Relaxed structures from a DFT study of the gas-phase reaction MoOF4 + HOSiH2OSiH2OH → MoO(OSiH2OSiH2OH)F3 + HF; second reactant: a molecular model of a pair of neighbouring silanols, surface modeled: silica

They can include metastable forms and fragments. Learned potentials proposed many of the starting structures.

An intermediate (4 F, 6 H, 1 Mo, 4 O and 2 Si atoms, singlet), relaxed in ωB97X-D3(BJ):
17
pbc="F F F"
Mo -0.425 -1.324 -0.969
F -2.615 -0.738 2.071
F 1.018 -1.733 0.133
F -1.448 -2.213 0.396
F -2.031 -0.526 -1.405
O -0.361 -2.536 -2.066
O 0.575 -0.032 -1.799
H -2.331 -1.469 1.527
Si 1.587 1.254 -1.515
H 1.017 2.421 -2.217
H 2.929 0.887 -2.003
O 1.652 1.52 0.092
Si 0.718 1.169 1.381
H 1.451 0.298 2.319
H 0.248 2.408 2.036
O -0.599 0.381 0.727
H -1.386 0.234 1.291
